Relaxed point defects in TaNi6Al (P63/mmc)

Each is one defect in a periodic cell, named by the atoms that it adds and removes. Nearby atoms may have rearranged, and its site needn't be the most stable one. Unless it was free, the lattice is the bulk crystal's, which may come from another functional.

One interstitial Si atom (Al8Ni48SiTa8), relaxed in r2SCAN with the lattice free:
65
Lattice="5.12 0.0188 8.3064 5.1129 0.004 -8.3021 -5.0967 8.8339 0.0058" pbc="T T T"
Ni 3.836 2.207 -8.282
Ta 2.545 4.432 -8.257
Ni 3.763 0.758 -6.219
Ni 2.543 2.88 -6.244
Ni 1.213 5.172 -6.24
Ni -0.009 7.285 -6.212
Ni 1.426 2.171 -4.177
Ni 3.798 2.199 -4.158
Ta 2.578 4.43 -4.174
Ni 0.045 4.57 -4.166
Ni 1.256 6.605 -4.157
Ni 6.149 2.301 -4.081
Ni 2.521 8.588 -4.102
Ta -0.042 8.808 -4.135
Al 2.577 1.463 -2.078
Ni 5.106 1.532 -2.061
Al 7.693 1.502 -2.054
Ni 1.203 3.635 -2.114
Ni 3.909 3.651 -2.103
Ni 6.361 3.68 -2.055
Al 5.123 5.898 -2.066
Ni 2.575 5.981 -2.114
Ni -1.337 8.056 -2.083
Ni 1.344 8.074 -2.073
Ni 3.817 8.085 -2.067
Al 0.016 5.918 -2.046
Ta 2.567 4.467 -0.115
Ta 0.049 8.815 -0.075
Ni 7.677 0.017 -0.006
Ni 1.28 2.206 -0.017
Ni 3.829 2.209 -0.015
Ni 6.387 2.22 0.006
Ni 0.036 4.425 0.034
Ni 5.108 4.415 0.008
Ni -1.27 6.631 0.002
Ni 1.303 6.639 0
Ni 3.844 6.638 0
Ni 6.388 6.633 -0.006
Ni -2.574 8.826 -0.046
Ta 5.121 8.82 0.042
Ni 3.825 0.592 1.897
Ni 2.448 3.038 1.9
Al -2.577 7.295 2.042
Ni 1.299 0.753 2.076
Ni 6.423 0.766 2.067
Al 5.1 2.947 2.093
Al -0.059 2.958 2.063
Ni -1.211 5.19 2.074
Ni 1.245 5.206 2.08
Ni 3.872 5.185 2.069
Ni 0.023 7.3 2.074
Al 2.562 7.372 2.076
Si 2.899 1.682 3.47
Ni 0.004 4.462 4.149
Ni -1.234 6.609 4.142
Ta 5.117 0.031 4.159
Ta 2.584 4.427 4.173
Ni 1.286 6.633 4.152
Ni 3.82 6.643 4.157
Ni 2.56 8.825 4.153
Ni 4.376 2.537 4.564
Ni 2.556 5.964 6.23
Ni 1.33 8.064 6.217
Ni 5.186 1.464 6.359
Ni 3.876 3.771 6.377
